Relaxed structures: amorphous SiO2/HfO2 with an oxide layer of 75% Cs and 25% Ca

Each slab has the added oxide between SiO2 below and HfO2 above. Learned potentials melted, quenched and relaxed it. DFT then relaxed only its middle, for up to 12 steps.

A slab (Ca2Cs6Hf24O101Si24), relaxed in r2SCAN:
157
Lattice="10.5 0 0 0 10.5 0 0 0 30" pbc="T T F"
O 4.816 9.271 5.243
O 5.303 1.534 5.369
O 2.946 6.941 5.466
O 7.318 10.379 5.454
O 1.127 8.597 5.557
O 5.71 4.229 5.67
Si 5.718 0.02 5.817
O 1.994 0.681 5.886
O 0.053 6.23 6.033
O 5.503 6.865 5.951
Si 4.252 7.87 5.959
O 3.381 3.003 6.217
O 7.854 5.862 6.169
Si 1.434 7.113 6.152
O 9.991 10.393 6.16
O 0.699 2.908 6.327
Si 5.011 2.874 6.251
O 8.59 2.023 6.444
Si 1.025 9.971 6.385
Si 8.499 0.38 6.466
Si 6.28 5.552 6.457
Si 2.096 2.129 6.642
Si 9.253 5.872 7.001
Si 9.8 2.844 7.174
O 5.594 0.103 7.44
O 3.852 8.416 7.426
O 9.397 4.352 7.54
O 5.571 2.79 7.796
O 1.685 7.072 7.771
O 1.512 9.627 7.915
O 8.112 10.235 7.909
O 6.005 5.307 8.058
O 2.183 1.842 8.247
O 9.069 6.907 8.265
Si 2.499 8.381 8.307
O 10.091 1.973 8.51
Si 6.66 10.375 8.622
Si 5.738 3.947 8.935
O 6.224 8.907 9.218
Si 0.982 1.718 9.319
O 7.024 0.729 9.928
O 4.489 4.714 9.88
Si 9.278 6.709 9.894
O 2.67 8.536 9.87
O 0.824 0.292 10.051
O 6.666 3.339 10.108
O 0.206 7.403 10.252
O 1.307 2.793 10.464
O 9.38 5.2 10.503
O 7.943 7.362 10.538
Si 6.514 8.124 10.605
O 5.279 7.113 10.922
Si 1.64 7.789 10.895
Si 4.175 5.875 11.035
O 2.603 6.491 11.174
Si 7.646 0.189 11.351
O 9.23 10.282 11.534
Si 0.374 10.39 11.538
Si 6.735 2.994 11.732
O 6.781 9.338 11.719
O 1.163 8.992 11.954
Si 1.196 2.707 12.081
Si 9.267 4.717 12.077
O 7.392 1.538 12.203
O 7.776 4.085 12.304
O 5.268 2.918 12.388
O 10.381 3.572 12.447
O 0.852 1.127 12.506
O 4.309 5.252 12.507
O 2.585 3.178 12.722
O 9.503 5.939 13.073
Si 4.075 3.779 13.196
O 4.221 3.757 14.744
Hf 9.424 5.81 15.124
Cs 9.613 10.402 15.094
Cs 6.397 2.037 15.543
O 8.158 4.544 15.688
Cs 5.934 8.437 15.835
O 9.13 7.502 16.075
O 0.246 4.878 16.166
Cs 2.331 2.583 16.593
Cs 1.925 8.02 16.766
O 4.585 0.044 17.048
O 8.877 1.916 17.023
Hf 9.327 3.808 17.389
O 7.696 9.689 17.533
Cs 5.069 5.185 17.577
O 10.311 9.797 17.762
Hf 8.937 8.144 18.025
O 7.868 4.576 18.351
Hf 8.739 0.57 18.65
Hf 4.946 0.429 18.872
O 0.085 4.217 18.939
O 7.341 7.189 18.869
O 2.975 6.835 19.022
O 10.47 7.053 19.005
O 3.294 1.443 19.123
O 6.796 1.353 19.088
O 10.311 1.707 19.182
O 3.074 4.08 19.199
Ca 1.41 0.237 19.309
Hf 1.598 5.375 19.621
O 4.685 9.268 19.892
O 9.011 9.29 19.965
Hf 7.493 5.501 20.085
O 5.964 4.239 20.291
O 1.636 9.049 20.579
Hf 3.15 2.741 20.729
Hf 3.418 7.851 20.68
Hf 6.875 2.562 20.816
Hf 10.297 2.904 20.782
Hf 10.421 8.027 20.798
Ca 6.796 8.524 20.761
O 8.549 3.965 20.881
O 1.489 4.038 21.143
O 8.604 1.441 21.191
O 1.577 1.531 21.212
O 5.03 1.662 21.172
O 5.108 6.879 21.229
O 1.564 6.639 21.255
O 8.633 6.791 21.258
O 3.339 2.695 22.88
O 6.834 2.691 22.882
O 10.339 2.69 22.887
O 3.341 7.945 22.888
O 6.836 7.941 22.891
O 10.336 7.941 22.891
O 3.335 0.169 23.086
O 6.837 0.164 23.081
O 10.336 0.165 23.078
O 3.333 5.418 23.083
O 6.835 5.417 23.082
O 10.339 5.414 23.082
Hf 1.585 1.281 23.367
Hf 5.088 1.279 23.369
Hf 8.586 1.28 23.368
Hf 1.586 6.529 23.375
Hf 5.085 6.531 23.376
Hf 8.588 6.531 23.373
Hf 3.336 3.942 24.468
Hf 6.834 3.944 24.466
Hf 10.337 3.944 24.469
Hf 3.336 9.195 24.472
Hf 6.837 9.193 24.473
Hf 10.337 9.197 24.47
O 1.594 2.649 24.841
O 5.088 2.649 24.84
O 8.579 2.652 24.838
O 1.592 7.901 24.844
O 8.588 7.901 24.846
O 1.584 5.089 24.901
O 5.082 5.089 24.896
O 8.588 5.091 24.893
O 5.087 7.898 24.85
O 1.582 10.342 24.895
O 5.088 10.339 24.894
O 8.587 10.342 24.894

A slab (Ca2Cs6Hf24O101Si24), relaxed in r2SCAN:
157
Lattice="10.5 0 0 0 10.5 0 0 0 30" pbc="T T F"
O 3.696 0.195 5.226
O 1.957 2.213 5.264
O 0.95 10.071 5.313
O 6.264 9.827 5.427
O 7.103 7.134 5.6
O 8.821 9.131 5.609
Si 2.177 0.62 5.686
O 6.562 4.452 5.694
O 9.173 5.46 5.69
O 1.336 4.87 5.78
O 0.394 7.495 5.941
O 3.919 3.954 6.039
Si 5.102 0.3 6.083
Si 2.313 3.588 6.13
Si 7.601 5.665 6.137
Si 7.304 8.705 6.054
Si 10.387 9.056 6.097
O 5.554 1.892 6.203
Si 0.138 5.901 6.291
Si 5.445 3.518 6.497
O 2.238 0.575 7.295
O 10.259 9.547 7.64
O 4.855 10.169 7.567
O 2.057 3.175 7.678
O 6.982 8.707 7.668
O 7.612 5.646 7.759
O 0.058 5.784 7.905
O 5.776 3.847 8.087
Si 1.889 1.726 8.362
Si 5.565 8.991 8.433
O 4.657 7.613 8.472
O 0.335 1.472 8.759
O 1.983 7.082 8.786
Si 6.919 4.729 8.891
Si 10.296 10.442 8.969
Si 0.886 5.95 9.239
O 8.119 3.846 9.525
Si 3.409 7.4 9.472
O 2.866 1.617 9.646
O 8.873 0.162 9.744
O 1.771 4.683 9.739
O 5.932 9.422 9.939
O 6.186 5.555 10.044
O 0.78 9.751 10.079
O 3.172 8.766 10.29
O 3.713 6.227 10.534
O 10.456 6.31 10.528
Si 2.797 4.971 10.971
Si 8.383 3.585 11.098
Si 1.837 9.149 11.129
Si 3.083 2.135 11.163
O 3.672 3.652 11.224
Si 8.521 0.655 11.264
O 7.729 2.089 11.363
Si 6.364 9.025 11.445
O 9.935 3.441 11.513
Si 6.461 5.887 11.621
O 6.907 7.503 11.578
O 4.23 1.267 11.91
O 1.674 2.15 11.93
O 7.711 4.804 11.937
O 7.58 10.01 11.928
O 1.188 7.958 12.005
Si 0.541 6.45 12.075
O 9.872 0.879 12.157
O 1.858 5.43 12.219
O 2.444 10.043 12.331
O 5.104 9.308 12.442
Si 0.159 2.325 12.482
O 5.422 5.701 12.772
Si 3.965 10.442 12.854
O 10.16 6.277 13.361
Cs 5.775 3.021 13.837
O 0.116 2.661 14.022
Cs 3.493 7.11 14.228
O 3.928 0.144 14.407
Cs 7.648 7.166 14.555
Cs 0.843 10.273 14.818
Ca 0.031 4.716 15.005
O 2.174 4.973 15.985
O 8.509 5.064 16.03
O 5.402 4.165 16.451
Cs 5.735 9.77 16.522
Hf 3.675 4.997 17.189
O 4.566 6.833 17.247
Hf 7.242 4.225 17.261
O 8.321 2.534 17.379
Cs 0.839 2.421 17.596
O 3.342 3.567 18.577
O 7.084 5.604 18.779
O 6.469 0.447 19.019
O 9.706 0.625 18.998
O 6.44 3.171 19.023
O 2.82 5.995 19.01
O 9.991 8.36 18.993
O 2.836 8.613 18.988
O 10.052 5.844 19.144
O 6.485 8.174 19.061
Hf 8.049 1.734 19.23
Hf 4.564 7.345 19.228
Ca 4.697 1.97 19.319
Hf 1.163 7.246 19.518
Hf 8.312 7.162 19.497
O 8.494 3.37 20.433
O 1.214 3.471 20.353
Hf 2.977 4.46 20.478
Hf 9.969 9.911 20.543
Hf 6.47 4.5 20.551
Hf 6.433 9.692 20.61
Hf 10.102 4.527 20.677
O 4.883 5.944 20.7
Hf 2.876 9.786 20.743
O 4.657 8.62 20.824
O 8.239 8.652 20.849
O 4.691 3.48 20.932
O 1.287 0.567 20.997
O 4.543 0.576 21.021
O 1.155 8.567 20.967
O 8.148 0.65 21.089
O 1.281 5.938 21.102
O 8.181 5.919 21.095
O 9.961 4.749 22.721
O 2.963 4.751 22.723
O 6.465 4.75 22.719
O 2.956 10 22.723
O 6.46 10 22.723
O 9.959 10 22.724
O 2.964 2.027 22.923
O 6.466 2.029 22.92
O 9.964 2.028 22.921
O 2.963 7.279 22.917
O 6.462 7.278 22.914
O 9.963 7.278 22.917
Hf 1.212 0.916 23.208
Hf 4.716 0.918 23.207
Hf 8.213 0.915 23.209
Hf 1.213 6.167 23.204
Hf 4.712 6.166 23.202
Hf 8.213 6.166 23.202
Hf 2.965 3.502 24.309
Hf 6.466 3.505 24.307
Hf 9.963 3.502 24.309
Hf 2.962 8.753 24.307
Hf 6.462 8.751 24.306
Hf 9.961 8.752 24.307
O 1.213 2.356 24.737
O 4.717 2.358 24.733
O 8.214 2.359 24.734
O 1.214 4.797 24.677
O 4.716 4.798 24.676
O 8.213 4.801 24.68
O 1.212 7.607 24.729
O 4.713 7.606 24.73
O 8.21 7.607 24.726
O 1.21 10.047 24.681
O 4.71 10.049 24.679
O 8.211 10.049 24.684

A slab (Ca2Cs6Hf24O101Si24), relaxed in r2SCAN:
157
Lattice="10.5 0 0 0 10.5 0 0 0 30" pbc="T T F"
O 8.274 3.358 5.189
O 6.327 1.685 5.27
O 5.627 4.313 5.504
O 10.084 5.055 5.598
O 4.597 10.316 5.63
O 1.891 0.118 5.729
Si 6.782 3.162 5.761
O 0.167 2.249 5.903
Si 9.652 3.538 6.045
O 9.786 10.264 6.03
O 1.067 7.062 6.051
O 9.02 7.674 6.07
O 7.184 9.766 6.132
Si 5.993 0.391 6.198
O 3.303 5.57 6.345
O 3.271 8.268 6.27
Si 0.534 0.724 6.432
Si 10.114 6.482 6.408
Si 3.222 9.884 6.35
Si 8.67 9.215 6.561
Si 4.653 4.762 6.77
Si 2.508 6.942 6.762
O 6.888 3.154 7.389
O 4.352 3.371 7.606
O 9.363 3.619 7.628
O 5.704 0.952 7.722
O 5.41 5.811 7.736
O 3.261 10.345 7.902
O 9.987 6.098 8
O 0.81 0.624 8.062
Si 5.638 2.513 8.195
O 8.748 9.251 8.182
O 2.224 7.022 8.355
Si 9.175 4.836 8.667
O 6.569 7.898 8.68
O 7.698 5.417 8.931
Si 6.348 6.304 8.936
Si 2.168 0.381 8.952
Si 7.756 8.747 9.395
O 2.411 1.811 9.684
O 5.788 2.659 9.774
O 9.836 4.265 10.005
O 2.036 9.75 10.112
O 6.976 9.946 10.225
Cs 9.281 1.359 10.407
O 5.7 6.195 10.371
O 8.735 7.944 10.428
Ca 2.229 6.828 10.455
Si 2.376 2.338 11.242
O 4.39 10.079 11.262
Si 5.461 2.708 11.372
O 1.315 3.54 11.459
Si 2.797 10.016 11.545
Si 6.005 10.223 11.544
Si 10.35 4.433 11.555
O 10.466 6.148 11.608
O 3.88 2.655 11.652
O 3.556 5.591 11.666
Si 5.127 5.616 11.787
Si 9.406 7.44 11.842
O 6.192 1.327 11.923
O 5.894 4.128 11.987
O 2.1 0.912 12.076
O 10.396 8.658 12.342
O 2.436 8.666 12.384
O 9.44 3.787 12.622
O 6.466 9.189 12.667
O 5.689 6.615 12.922
O 8.234 7.19 12.892
Si 1.138 8.628 13.425
Si 6.745 7.731 13.479
Cs 9.914 1.786 14.522
O 1.484 9.789 14.508
O 0.814 7.512 14.567
O 6.707 7.882 15.021
Si 0.951 8.758 15.815
O 10.075 9.488 16.183
Cs 8.734 6.377 16.287
Cs 5.226 10.325 16.793
Cs 1.565 5.006 16.869
Cs 5.233 5.276 16.851
O 1.853 8.216 16.974
O 1.355 1.786 17.29
O 8.827 1.765 17.312
Hf 10.361 0.6 17.581
O 0.054 6.716 18.837
O 6.617 6.578 18.899
O 0.041 9.489 18.943
O 3.414 3.898 19.034
O 6.786 3.885 19.039
O 10.408 3.939 18.992
O 3.422 6.631 18.953
O 3.487 1.394 19.102
O 6.686 1.397 19.065
O 3.467 9.144 19.131
O 6.603 9.191 19.073
Hf 8.476 2.564 19.328
Hf 1.674 7.887 19.288
Ca 8.581 7.933 19.27
O 10.35 1.508 19.379
Hf 1.701 2.527 19.408
Hf 5.101 2.545 19.635
Hf 5.098 7.814 19.579
Hf 10.363 5.288 20.502
Hf 3.342 5.255 20.617
Hf 6.906 5.276 20.579
Hf 6.838 10.456 20.633
O 8.624 6.295 20.712
Hf 3.377 10.476 20.657
Hf 10.315 10.48 20.748
O 8.502 1.141 20.788
O 1.646 6.398 20.762
O 1.68 1.111 20.87
O 5.107 1.114 21.038
O 1.66 3.846 21.028
O 8.584 3.815 21.003
O 5.098 6.363 20.967
O 1.58 9.068 21.029
O 5.097 3.862 21.119
O 8.639 9.182 21.094
O 5.101 9.084 21.16
O 3.362 4.991 22.764
O 6.863 4.995 22.766
O 10.354 4.995 22.767
O 3.362 10.239 22.76
O 6.863 10.243 22.761
O 10.353 10.244 22.761
O 3.365 2.464 22.955
O 6.867 2.466 22.961
O 10.364 2.468 22.959
O 3.364 7.713 22.957
O 6.864 7.716 22.961
O 10.363 7.716 22.959
Hf 1.615 3.579 23.247
Hf 5.115 3.58 23.247
Hf 8.614 3.584 23.25
Hf 1.615 8.828 23.243
Hf 5.116 8.829 23.244
Hf 8.614 8.833 23.247
Hf 3.365 0.992 24.343
Hf 6.865 0.993 24.346
Hf 10.364 0.994 24.345
Hf 3.365 6.243 24.347
Hf 10.363 6.245 24.35
Hf 6.865 6.244 24.351
O 1.613 4.949 24.718
O 5.114 4.949 24.72
O 8.612 4.951 24.728
O 1.612 10.198 24.712
O 5.114 10.198 24.715
O 8.613 10.2 24.723
O 1.616 2.14 24.772
O 5.114 2.139 24.773
O 8.616 2.141 24.773
O 1.615 7.391 24.773
O 5.114 7.391 24.774
O 8.616 7.393 24.775

A slab (Ca2Cs6Hf24O101Si24), relaxed in r2SCAN:
157
Lattice="10.5 0 0 0 10.5 0 0 0 30" pbc="T T F"
O 10.432 10.447 5.105
O 2.629 0.649 5.206
O 0.204 5.222 5.203
O 7.85 9.579 5.228
O 2.8 4.302 5.322
O 0.784 2.546 5.383
O 5.471 4.987 5.434
O 8.093 5.905 5.394
O 6.049 7.687 5.587
O 9.876 7.841 5.556
O 5.212 10.276 5.602
Si 1.084 0.961 5.686
Si 1.238 4.073 5.784
Si 9.383 9.387 5.798
O 4.524 2.376 5.918
Si 6.55 6.152 5.901
Si 9.622 6.257 5.903
Si 4.257 4.004 6.018
Si 6.425 9.243 5.986
Si 4.026 0.804 6.074
O 1.032 0.646 7.274
O 1.184 4.244 7.396
O 9.28 9.691 7.403
O 6.723 6.075 7.495
O 9.85 6.064 7.522
O 3.598 0.367 7.608
O 4.113 4.438 7.575
O 6.734 9.429 7.588
Si 2.177 0.593 8.396
O 7.815 1.216 8.442
Si 0.467 5.274 8.416
Si 8.024 10.09 8.352
O 5.628 2.714 8.721
O 2.184 2.094 8.977
Si 4.754 4.043 8.995
Si 6.377 6.424 8.972
O 1.567 6.291 9.064
O 5.274 7.586 9.112
Si 6.873 2.02 9.559
O 1.812 10.079 9.591
O 10.378 4.421 9.658
O 5.719 5.127 9.671
O 7.737 6.764 9.754
O 8.164 9.566 9.871
O 3.589 3.921 10.123
Si 2.717 2.59 10.393
O 7.686 3.121 10.446
O 6.155 0.977 10.598
Si 1.909 6.688 10.6
Si 4.772 7.882 10.627
O 4.428 9.449 10.602
O 3.48 6.926 10.882
O 3.667 1.489 11.02
O 1.123 8.015 11.018
Si 1.242 9.627 11.053
Si 4.808 0.378 11.248
Si 0.422 4.187 11.172
O 1.467 2.953 11.342
O 10.236 10.123 11.337
Si 7.546 6.909 11.354
Si 8.68 9.598 11.441
O 1.295 5.52 11.58
O 6.012 7.474 11.623
Si 8.02 3.825 11.925
O 8.649 7.964 11.89
O 7.664 5.447 12.005
O 9.67 3.86 12.101
O 2.155 10.1 12.283
O 7.902 10.373 12.553
O 4.749 0.121 12.85
O 7.343 3.119 13.137
Cs 4.214 4.683 13.412
Si 3.33 9.865 13.47
O 3.576 8.327 13.68
Ca 6.565 1.224 13.955
Cs 0.902 7.366 14.183
Cs 10.428 1.378 14.468
O 2.838 0.247 14.711
Cs 7.768 8.241 14.904
O 5.04 2.543 15.028
O 2.166 3.121 15.236
O 7.632 0.428 15.712
Hf 3.648 1.68 15.967
Cs 7.587 3.818 16.493
O 1.852 6.093 16.497
Cs 4.318 7.988 16.529
O 4.924 0.284 16.767
Hf 1.701 4.108 16.88
Hf 6.807 0.239 17.438
O 10.331 4.109 17.451
O 3.078 2.725 17.688
O 0.957 1.063 17.78
O 9.879 8.017 17.886
O 7.006 8.709 17.851
O 1.787 8.916 18.109
O 8.78 0.799 18.313
Hf 1.353 7.024 18.273
O 6.488 1.992 18.454
Hf 10.477 9.969 18.564
O 1.842 4.878 18.843
O 8.502 5.735 18.928
O 5.378 4.537 19.154
O 3.243 6.955 19.204
Hf 8.194 7.84 19.162
Hf 2.023 1.721 19.336
Hf 10.238 4.623 19.44
O 3.71 0.656 19.509
O 8.633 3.357 19.714
Hf 5.065 2.081 19.91
Hf 3.621 5.108 19.933
O 8.939 9.487 19.934
Ca 3.179 9.078 19.963
Hf 8.157 1.39 20.11
Hf 7.127 4.704 20.137
O 0.43 6.606 20.064
O 1.049 10.479 20.207
O 6.413 0.311 20.319
O 0.682 3.005 20.263
O 3.335 3.155 20.317
O 6.855 6.783 20.504
O 6.596 2.885 21.026
O 4.552 5.407 21.741
O 4.587 8.666 21.686
O 9.657 1.377 21.782
O 9.9 4.979 21.8
O 1.906 8.574 21.944
O 4.718 1.609 22.002
O 1.983 5.112 22.004
O 10.016 8.484 22.036
O 1.923 1.456 22.09
Hf 1.083 3.32 22.231
Hf 0.876 6.775 22.25
Hf 5.91 10.269 22.237
O 7.178 4.813 22.294
Hf 0.794 10.271 22.314
Hf 6.119 6.639 22.421
O 7.154 8.665 22.465
O 7.229 1.181 22.889
Hf 6.03 3.118 23.38
Hf 3.393 8.547 23.359
Hf 8.757 4.998 23.477
Hf 3.512 5.248 23.513
Hf 8.815 8.34 23.515
Hf 3.445 1.361 23.611
Hf 8.99 1.661 23.61
O 2.669 3.325 23.682
O 10.254 3.324 23.757
O 10.063 6.751 23.819
O 2.25 6.865 23.848
O 4.742 7.077 23.795
O 4.688 10.084 23.807
O 7.623 6.691 23.938
O 2.139 10.208 23.92
O 9.661 10.235 23.963
O 7.84 3.271 24.319
O 5.201 4.604 24.299
O 4.971 2.051 24.619

A slab (Ca2Cs6Hf24O101Si24), relaxed in r2SCAN:
157
Lattice="10.5 0 0 0 10.5 0 0 0 30" pbc="T T F"
O 8.019 7.15 5.177
O 6.321 9.27 5.282
O 5.318 6.712 5.428
O 8.17 0.663 5.632
O 4.869 4.063 5.569
O 5.598 1.404 5.804
O 0.346 6.641 5.824
Si 6.573 7.713 5.755
O 3.066 2.214 5.982
Si 6.651 0.181 6.069
O 2.818 5.676 6.075
O 0.367 1.914 6.22
Si 4.449 5.534 6.169
Si 9.285 6.987 6.215
Si 4.62 2.615 6.302
O 8.524 3.012 6.401
Si 9.27 1.555 6.497
O 1.88 10.378 6.547
Si 1.857 1.486 6.779
Si 1.638 6.504 6.826
O 9.398 8.479 6.868
O 8.886 5.684 7.098
O 2.342 7.92 7.146
O 6.735 7.722 7.374
Si 8.494 4.187 7.514
O 6.513 10.289 7.667
O 9.37 0.597 7.82
O 4.791 5.529 7.764
Si 1.972 9.331 7.78
O 4.869 2.918 7.903
Si 9.541 9.507 8.124
O 7.057 4.287 8.214
O 1.124 5.967 8.292
O 2.27 1.735 8.367
O 9.59 3.572 8.542
Si 6.81 8.898 8.484
Si 5.484 4.293 8.559
O 0.569 9.319 8.617
O 3.149 9.835 8.772
O 8.339 9.057 9.116
Si 2.753 0.746 9.562
O 5.821 8.79 9.718
Si 1.425 5.869 9.874
O 5.493 4.163 10.142
Cs 7.002 1.319 10.154
Si 9.45 4.021 10.212
O 2.818 5.139 10.283
O 3.875 1.481 10.482
O 8.054 4.748 10.529
O 0.15 5.101 10.499
O 1.553 7.386 10.482
O 1.546 0.407 10.581
O 6.49 6.629 10.894
O 9.701 2.723 11.174
Si 5.714 8.065 11.233
Si 6.398 5.019 11.272
O 4.051 8.063 11.415
Si 3.379 5.053 11.843
Si 2.515 7.739 11.772
Si 3.792 2.019 12.054
Si 1.489 0.155 12.179
O 3.097 3.482 12.243
O 4.902 5.363 12.161
Cs 9.174 7.323 12.172
O 6.473 8.803 12.389
O 1.751 9.036 12.478
O 5.322 1.975 12.572
O 6.931 4.109 12.553
O 2.529 6.292 12.591
O 0.027 0.684 12.659
O 2.777 0.964 12.811
Si 9.592 2.136 12.751
O 7.97 1.717 12.896
Si 6.674 2.681 13.295
O 10.035 3.002 13.961
O 6.376 2.895 14.809
Cs 5.251 9.897 14.958
Cs 5.909 6.021 15.154
Cs 9.585 9.757 15.363
Cs 2.359 3.096 15.586
Ca 9.567 3.342 16.246
O 0.416 5.209 16.393
O 4.557 1.566 16.556
O 7.511 0.94 16.657
O 0.227 1.294 16.909
Hf 6.209 2.489 16.885
O 7.432 4.283 16.896
O 5.214 3.915 18.244
Hf 0.606 5.637 18.242
O 9.174 6.674 18.247
O 2.433 6.874 18.178
O 5.808 6.477 18.309
O 5.925 9.282 18.258
O 9.289 9.389 18.256
O 9.523 4.138 18.443
O 2.314 4.297 18.392
O 2.064 9.747 18.4
Hf 7.543 0.017 18.506
Ca 4.121 0.266 18.483
Hf 0.326 0.31 18.595
Hf 7.652 5.431 18.615
Hf 3.969 5.662 18.765
O 6.264 1.576 18.856
O 8.93 1.288 19.294
O 0.801 1.881 19.77
O 3.817 1.913 19.941
O 0.565 7.088 19.904
Hf 5.796 8.119 19.934
Hf 9.303 8.074 19.916
Hf 2.263 8.319 19.861
Hf 5.499 2.989 20.008
Hf 9.494 3.008 20.035
Hf 2.27 3.159 20.04
O 7.501 4.042 20.23
O 7.536 6.948 20.162
O 4.019 7.046 20.174
O 4.06 9.499 20.406
O 7.497 9.542 20.388
O 0.431 9.559 20.436
O 0.565 4.352 20.493
O 4.011 4.446 20.474
O 2.265 3.157 22.095
O 5.761 3.159 22.097
O 9.27 3.161 22.097
O 2.261 8.408 22.089
O 5.771 8.409 22.09
O 9.265 8.411 22.09
O 2.269 0.436 22.278
O 5.764 0.437 22.283
O 9.266 0.436 22.283
O 2.266 5.683 22.287
O 5.765 5.685 22.285
O 9.264 5.685 22.285
Hf 0.515 4.566 22.58
Hf 4.015 4.566 22.58
Hf 7.514 4.569 22.577
Hf 0.517 9.817 22.57
Hf 4.015 9.819 22.569
Hf 7.515 9.819 22.571
Hf 2.268 1.901 23.676
Hf 5.764 1.902 23.678
Hf 9.268 1.902 23.676
Hf 2.265 7.152 23.674
Hf 5.766 7.153 23.674
Hf 9.265 7.156 23.675
O 7.516 3.195 24.048
O 0.514 8.446 24.045
O 4.013 8.443 24.037
O 7.517 8.448 24.046
O 4.015 0.749 24.103
O 0.519 0.752 24.096
O 7.515 0.755 24.099
O 0.52 3.195 24.054
O 4.011 3.192 24.053
O 0.513 6.005 24.102
O 4.018 6.002 24.106
O 7.514 6.005 24.103

A slab (Ca2Cs6Hf24O101Si24), relaxed in r2SCAN:
157
Lattice="10.5 0 0 0 10.5 0 0 0 30" pbc="T T F"
O 5.676 0.878 5.136
O 5.989 3.707 5.268
O 4.788 8.552 5.352
O 7.83 5.786 5.544
O 5.156 6.067 5.899
Si 5.959 2.256 6.018
Si 6.423 5.077 6.045
O -0.001 6.681 5.991
O 2.629 6.923 6.031
Si 5.198 10.013 5.955
Si 4.192 7.309 6.258
O 2.158 2.069 6.413
O 1.403 4.589 6.408
Si 8.938 6.659 6.399
O 8.448 8.192 6.392
O 8.978 0.225 6.627
O 7.445 2.252 6.642
O 3.774 10.405 6.624
Si 1.363 6.176 6.731
O 10.113 2.678 6.934
O 6.44 9.789 6.976
O 4.737 2.256 7.118
Si 1.163 3.161 7.094
Si 3.377 1.341 7.208
Si 8.837 1.728 7.239
Si 8.029 9.513 7.184
O 6.666 4.734 7.638
O 8.926 6.031 7.909
O 4.245 7.67 7.856
O 1.363 6.406 8.359
O 6.693 7.176 8.479
O 1.645 3.34 8.65
Si 7.486 5.762 8.593
O 2.813 1.052 8.706
O 8.643 1.626 8.847
O 8.263 9.516 8.795
Si 5.213 7.354 9.096
O 0.834 8.901 9.406
Si 1.882 2.075 9.639
Si 1.054 7.316 9.684
O 0.674 1.072 9.884
O 5.646 8.746 9.879
O 7.809 5.44 10.138
O 4.663 6.239 10.107
Si 7.25 9.132 10.079
Si 8.565 0.955 10.345
O 10.188 6.737 10.324
O 7.104 0.176 10.631
Cs 5.644 3.254 10.583
Si 0.569 10.06 10.585
O 2.295 7.135 10.711
O 9.471 10.208 10.85
O 2.448 2.683 11.005
Si 8.762 6.517 11.018
O 7.902 7.921 10.983
O 8.658 2.203 11.354
Si 3.576 6.422 11.387
Cs 3.955 0.104 11.5
O 3.231 4.942 11.873
O 1.4 9.799 11.865
Si 2.27 3.676 12.377
O 9.042 5.868 12.447
O 0.722 4.255 12.45
O 4.332 7.266 12.512
Si 8.283 2.122 12.964
O 6.656 1.983 13.051
Si 9.92 4.743 13.33
O 2.887 2.986 13.627
O 8.868 3.514 13.551
O 5.253 9.463 13.601
O 8.726 0.769 13.72
Si 4.471 8.071 13.997
Cs 0.062 8.572 14.144
Hf 6.763 0.15 14.169
O 10.274 5.404 14.731
O 3.064 8.224 14.67
O 5.57 7.249 14.924
Cs 5.612 3.994 15.032
O 7.583 9.035 15.213
Cs 2.951 0.674 15.53
O 6.148 0.966 15.731
O 7.878 6.313 15.677
Si 6.95 7.607 15.763
Cs 2.38 5.766 16.326
O 10.441 3.379 16.483
Hf 9.253 5.044 16.561
O 7.689 3.785 16.955
Ca 7.316 10.441 17.239
O 6.638 7.984 17.328
O 10.129 6.673 17.515
O 1.328 0.724 18.036
Hf 0.229 2.399 18.112
O 8.83 1.562 18.571
O 1.737 3.65 18.646
Hf 7.504 3.24 18.831
O 5.633 4.009 18.804
O 9.292 4.258 18.85
O 8.66 9.442 18.824
O 5.65 9.992 18.822
Hf 10.196 8.011 18.961
O 1.621 8.647 19.004
Hf 6.659 8.22 19.302
O 8.233 7.002 19.691
O 5.167 6.966 19.824
Hf 1.799 0.002 19.887
O 3.387 1.525 20.138
O 6.899 1.625 20.181
Hf 8.765 0.342 20.308
O 0.56 1.686 20.272
Hf 5.169 0.509 20.42
Hf 5.427 5.108 20.363
O 0.285 6.79 20.388
Hf 2.019 3.138 20.453
Hf 9.298 5.459 20.477
Ca 2.516 7.27 20.633
O 7.341 4.452 20.808
O 0.006 9.699 20.779
O 3.633 4.412 20.923
O 3.627 9.534 20.897
O 7.152 9.586 20.93
O 0.333 4.217 21.033
O 1.958 0.383 22.56
O 5.458 0.387 22.561
O 8.951 0.388 22.562
O 1.959 5.633 22.56
O 5.457 5.636 22.559
O 8.95 5.637 22.56
O 1.963 3.107 22.752
O 5.463 3.11 22.757
O 8.963 3.112 22.757
O 1.964 8.358 22.753
O 5.464 8.361 22.758
O 8.962 8.362 22.757
Hf 0.213 4.224 23.044
Hf 3.713 4.225 23.044
Hf 7.211 4.227 23.047
Hf 0.213 9.474 23.044
Hf 3.714 9.474 23.045
Hf 7.212 9.477 23.049
Hf 1.963 1.638 24.144
Hf 5.463 1.639 24.147
Hf 8.962 1.641 24.146
Hf 1.963 6.887 24.142
Hf 5.463 6.888 24.146
Hf 8.962 6.89 24.145
O 0.21 0.345 24.514
O 3.713 0.345 24.517
O 7.208 0.348 24.521
O 0.21 5.595 24.512
O 3.712 5.594 24.515
O 7.208 5.597 24.519
O 0.215 2.786 24.57
O 3.711 2.786 24.571
O 7.214 2.789 24.573
O 0.215 8.036 24.57
O 3.712 8.036 24.571
O 7.214 8.039 24.573
